Relaxed structures: Pnma BaCu2S2(001) on P3121 Te(10-10)

3 cells of BaCu2S2(001) on 4 of Te(10-10), with [100] along [1-210]; the film is strained by −0.9% and −2.8% in the plane and +1.6% along its normal. The learned potential PET-MAD placed the film on the substrate, for up to three pairs of terminations. DFT then relaxed up to 6 Å on each side of the interface, with the rest of the substrate held and the rest of the film rigid, and the same atoms of each slab alone.

The interface (30 Ba, 60 Cu, 60 S and 72 Te atoms), relaxed in r2SCAN+rVV10:
222
Lattice="8.9331 0 0 0 11.9007 0 0 0 64" pbc="T T F"
Te 2.749 5.838 7.391
Te 7.215 5.838 7.391
Te 2.749 11.788 7.391
Te 7.215 11.788 7.391
Te 1.069 1.902 8.304
Te 5.535 1.902 8.304
Te 1.069 7.852 8.304
Te 5.535 7.852 8.304
Te 2.817 3.876 9.415
Te 7.284 3.876 9.415
Te 2.817 9.826 9.415
Te 7.284 9.826 9.415
Te 0.573 5.936 11.311
Te 5.039 5.936 11.311
Te 0.573 11.886 11.311
Te 5.039 11.886 11.311
Te 3.282 1.983 12.325
Te 7.748 1.983 12.325
Te 3.282 7.934 12.325
Te 7.748 7.934 12.325
Te 0.592 3.967 13.351
Te 5.059 3.967 13.351
Te 0.592 9.917 13.351
Te 5.059 9.917 13.351
Te 2.826 0 15.167
Te 7.292 0 15.167
Te 2.826 5.95 15.167
Te 7.292 5.95 15.167
Te 1.048 1.983 16.193
Te 5.515 1.983 16.193
Te 1.048 7.934 16.193
Te 5.515 7.934 16.193
Te 2.826 3.967 17.219
Te 7.292 3.967 17.219
Te 2.826 9.917 17.219
Te 7.292 9.917 17.219
Te 0.592 0 19.035
Te 5.059 0 19.035
Te 0.592 5.95 19.035
Te 5.059 5.95 19.035
Te 3.282 1.983 20.061
Te 7.748 1.983 20.061
Te 3.282 7.934 20.061
Te 7.748 7.934 20.061
Te 0.592 3.967 21.087
Te 5.059 3.967 21.087
Te 0.592 9.917 21.087
Te 5.059 9.917 21.087
Te 2.826 0 22.903
Te 7.292 0 22.903
Te 2.826 5.95 22.903
Te 7.292 5.95 22.903
Te 1.048 1.983 23.929
Te 5.515 1.983 23.929
Te 1.048 7.934 23.929
Te 5.515 7.934 23.929
Te 7.294 3.969 24.915
Te 7.256 9.936 24.943
Te 2.819 3.946 24.954
Te 2.816 9.914 24.952
Te 0.621 5.89 26.573
Te 0.703 11.88 26.793
Te 5.052 5.668 27.313
Te 5.085 11.697 27.685
Te 7.809 7.796 27.774
Te 7.91 1.972 27.888
Te 3.138 7.566 27.98
Te 3.319 1.764 28.48
Te 0.667 9.778 28.696
Te 0.652 4.071 28.786
Te 4.703 9.507 29.41
Te 4.851 3.984 29.568
Ba 7.585 1.487 31.492
Ba 7.652 5.503 31.455
S 1.039 7.453 31.456
Ba 7.641 9.433 31.544
S 1.004 11.466 31.543
S 1.005 3.433 31.598
Ba 3.027 1.475 32.832
Ba 3.029 5.466 32.792
Ba 3.011 9.448 32.803
S 5.569 3.467 33.1
S 5.554 7.441 33.068
S 5.563 11.418 33.095
Cu 0.462 7.452 33.664
Cu 0.442 11.415 33.733
Cu 0.423 3.477 33.781
Cu 6.096 5.468 34.343
Cu 6.088 1.487 34.389
S 8.428 5.478 34.439
Cu 6.091 9.415 34.371
S 8.42 1.49 34.473
S 8.439 9.421 34.47
S 2.372 3.477 35.245
S 2.362 7.44 35.233
Cu 4.685 7.437 35.246
Cu 4.697 3.49 35.265
S 2.368 11.41 35.257
Cu 4.694 11.398 35.267
Cu 1.47 1.495 36.001
Cu 1.477 5.458 35.997
Cu 1.477 9.422 36.004
S 5.22 1.495 36.61
S 5.227 5.462 36.598
S 5.224 9.423 36.602
Ba 7.729 3.483 36.687
Ba 7.74 7.44 36.679
Ba 7.734 11.405 36.687
Ba 3.289 3.479 38.206
Ba 3.289 7.446 38.206
Ba 3.289 11.413 38.206
S 0.776 1.494 38.305
S 0.776 5.461 38.305
S 0.776 9.428 38.305
Cu 5.931 1.482 38.853
Cu 5.931 5.449 38.853
Cu 5.931 9.416 38.853
Cu 0.184 3.506 39.599
S 6.787 3.475 39.624
S 6.787 7.442 39.624
Cu 0.184 7.473 39.599
Cu 0.184 11.44 39.599
S 6.787 11.409 39.624
Cu 1.639 1.495 40.525
S 3.974 1.522 40.5
Cu 1.639 5.462 40.525
S 3.974 5.489 40.5
Cu 1.639 9.429 40.525
S 3.974 9.456 40.5
Cu 4.826 3.514 41.273
Cu 4.826 7.481 41.273
Cu 4.826 11.448 41.273
S 1.051 3.5 41.816
S 1.051 7.467 41.816
S 1.051 11.434 41.816
Ba 7.468 1.518 41.92
Ba 7.468 5.485 41.92
Ba 7.468 9.452 41.92
Ba 3.002 1.515 43.448
Ba 3.002 5.482 43.448
Ba 3.002 9.448 43.448
S 5.516 3.499 43.552
S 5.516 7.466 43.552
S 5.516 11.433 43.552
Cu 0.362 3.513 44.096
Cu 0.362 7.48 44.096
Cu 0.362 11.447 44.096
Cu 6.107 1.491 44.843
Cu 6.107 5.457 44.843
Cu 6.107 9.424 44.843
S 8.441 1.522 44.867
S 8.441 5.489 44.867
S 8.441 9.456 44.867
S 2.318 3.471 45.742
S 2.318 7.438 45.742
S 2.318 11.405 45.742
Cu 4.65 3.508 45.769
Cu 4.65 7.475 45.769
Cu 4.65 11.441 45.769
Cu 1.466 1.477 46.517
Cu 1.466 5.444 46.517
Cu 1.466 9.411 46.517
S 5.243 1.498 47.062
S 5.243 5.465 47.062
S 5.243 9.432 47.062
Ba 7.756 3.475 47.161
Ba 7.756 7.442 47.161
Ba 7.756 11.409 47.161
Ba 3.289 3.479 48.693
Ba 3.289 7.446 48.693
Ba 3.289 11.413 48.693
S 0.776 1.494 48.792
S 0.776 5.461 48.792
S 0.776 9.428 48.792
Cu 5.931 1.482 49.34
Cu 5.931 5.449 49.34
Cu 5.931 9.416 49.34
Cu 0.184 3.506 50.086
S 6.787 3.475 50.111
S 6.787 7.442 50.111
Cu 0.184 7.473 50.086
Cu 0.184 11.44 50.086
S 6.787 11.409 50.111
Cu 1.639 1.495 51.012
S 3.974 1.522 50.987
Cu 1.639 5.462 51.012
S 3.974 5.489 50.987
Cu 1.639 9.429 51.012
S 3.974 9.456 50.987
Cu 4.826 3.514 51.76
Cu 4.826 7.481 51.76
Cu 4.826 11.448 51.76
S 1.035 3.484 52.299
S 1.035 7.451 52.299
S 1.035 11.418 52.299
Ba 7.537 1.502 52.359
Ba 7.537 5.469 52.359
Ba 7.537 9.436 52.359
Ba 2.888 1.508 53.911
Ba 2.888 5.474 53.911
Ba 2.888 9.441 53.911
S 5.551 3.487 53.998
S 5.551 7.454 53.998
S 5.551 11.421 53.998
Cu 0.144 3.491 54.731
Cu 0.144 7.458 54.731
Cu 0.144 11.424 54.731
Cu 6.126 1.504 55.079
Cu 6.126 5.471 55.079
Cu 6.126 9.438 55.079
S 8.37 1.508 55.443
S 8.37 5.474 55.443
S 8.37 9.441 55.443
Cu 4.48 3.496 55.881
Cu 4.48 7.463 55.881
Cu 4.48 11.43 55.881
Cu 1.404 1.507 56.586
S 2.469 3.492 56.597
Cu 1.404 5.474 56.586
S 2.469 7.459 56.597
Cu 1.404 9.441 56.586
S 2.469 11.426 56.597

The strained slab of Pnma BaCu2S2(001) alone (30 Ba, 60 Cu and 60 S atoms), relaxed in r2SCAN+rVV10:
150
Lattice="8.9331 0 0 0 11.9007 0 0 0 38.4" pbc="T T F"
S 1.033 3.467 6.631
S 1.033 7.434 6.631
S 1.033 11.401 6.63
Ba 7.713 1.484 6.768
Ba 7.712 5.45 6.769
Ba 7.713 9.417 6.768
Ba 2.994 1.484 8.043
Ba 2.995 5.451 8.044
Ba 2.994 9.418 8.043
S 5.549 3.467 8.187
S 5.55 7.434 8.187
S 5.549 11.401 8.187
Cu 0.468 3.467 8.86
Cu 0.468 7.434 8.86
Cu 0.468 11.401 8.86
Cu 6.094 1.484 9.533
Cu 6.093 5.452 9.536
Cu 6.094 9.421 9.534
S 8.445 1.483 9.623
S 8.445 5.45 9.624
S 8.445 9.418 9.624
S 2.369 3.467 10.409
Cu 4.71 3.468 10.401
S 2.369 7.434 10.409
Cu 4.711 7.438 10.4
S 2.369 11.401 10.409
Cu 4.71 11.404 10.402
Cu 1.525 1.484 11.214
Cu 1.526 5.451 11.215
Cu 1.524 9.417 11.213
S 5.253 1.486 11.747
S 5.252 5.453 11.747
S 5.253 9.42 11.747
Ba 7.768 3.467 11.857
Ba 7.768 7.434 11.857
Ba 7.769 11.401 11.858
Ba 3.329 3.472 13.37
Ba 3.329 7.439 13.37
Ba 3.329 11.406 13.37
S 0.816 1.488 13.469
S 0.816 5.454 13.469
S 0.816 9.421 13.469
Cu 5.971 1.476 14.017
Cu 5.971 5.443 14.017
Cu 5.971 9.41 14.017
Cu 0.224 3.499 14.763
S 6.827 3.468 14.788
S 6.827 7.435 14.788
Cu 0.224 7.466 14.763
Cu 0.224 11.433 14.763
S 6.827 11.402 14.788
Cu 1.679 1.489 15.689
S 4.014 1.515 15.664
Cu 1.679 5.456 15.689
S 4.014 5.482 15.664
Cu 1.679 9.423 15.689
S 4.014 9.449 15.664
Cu 4.866 3.507 16.437
Cu 4.866 7.474 16.437
Cu 4.866 11.441 16.437
S 1.091 3.493 16.98
S 1.091 7.46 16.98
S 1.091 11.427 16.98
Ba 7.508 1.512 17.084
Ba 7.508 5.479 17.084
Ba 7.508 9.446 17.084
Ba 3.042 1.508 18.613
Ba 3.042 5.475 18.613
Ba 3.042 9.442 18.613
S 5.556 3.493 18.716
S 5.556 7.459 18.716
S 5.556 11.426 18.716
Cu 0.402 3.506 19.261
Cu 0.402 7.473 19.261
Cu 0.402 11.44 19.261
Cu 6.147 1.484 20.007
S 8.48 1.515 20.032
Cu 6.147 5.451 20.007
S 8.48 5.482 20.032
Cu 6.147 9.418 20.007
S 8.48 9.449 20.032
S 2.358 3.465 20.907
Cu 4.69 3.501 20.933
S 2.358 7.432 20.907
Cu 4.69 7.468 20.933
S 2.358 11.399 20.907
Cu 4.69 11.435 20.933
Cu 1.506 1.47 21.681
Cu 1.506 5.437 21.681
Cu 1.506 9.404 21.681
S 5.283 1.491 22.227
S 5.283 5.458 22.227
S 5.283 9.425 22.227
Ba 7.796 3.469 22.326
Ba 7.796 7.436 22.326
Ba 7.796 11.403 22.326
Ba 3.329 3.472 23.858
Ba 3.329 7.439 23.858
Ba 3.329 11.406 23.858
S 0.816 1.488 23.956
S 0.816 5.454 23.956
S 0.816 9.421 23.956
Cu 5.971 1.476 24.505
Cu 5.971 5.443 24.505
Cu 5.971 9.41 24.505
Cu 0.224 3.499 25.25
S 6.827 3.468 25.276
S 6.827 7.435 25.276
Cu 0.224 7.466 25.25
Cu 0.224 11.433 25.25
S 6.827 11.402 25.276
Cu 1.679 1.489 26.177
S 4.014 1.515 26.151
Cu 1.679 5.456 26.177
S 4.014 5.482 26.151
Cu 1.679 9.423 26.177
S 4.014 9.449 26.151
Cu 4.866 3.507 26.924
Cu 4.866 7.474 26.924
Cu 4.866 11.441 26.924
Ba 7.577 1.496 27.523
S 1.075 3.477 27.464
Ba 7.577 5.462 27.523
S 1.075 7.444 27.464
Ba 7.577 9.429 27.523
S 1.075 11.411 27.464
Ba 2.927 1.501 29.076
Ba 2.927 5.468 29.076
Ba 2.927 9.435 29.076
S 5.591 3.481 29.163
S 5.591 7.448 29.163
S 5.591 11.415 29.163
Cu 0.184 3.484 29.895
Cu 0.184 7.451 29.895
Cu 0.184 11.418 29.895
Cu 6.166 1.498 30.243
Cu 6.166 5.464 30.243
Cu 6.166 9.431 30.243
S 8.41 1.501 30.607
S 8.41 5.468 30.607
S 8.41 9.435 30.607
Cu 4.52 3.489 31.046
Cu 4.52 7.456 31.046
Cu 4.52 11.423 31.046
Cu 1.444 1.5 31.75
S 2.509 3.485 31.761
Cu 1.444 5.467 31.75
S 2.509 7.452 31.761
Cu 1.444 9.434 31.75
S 2.509 11.419 31.761
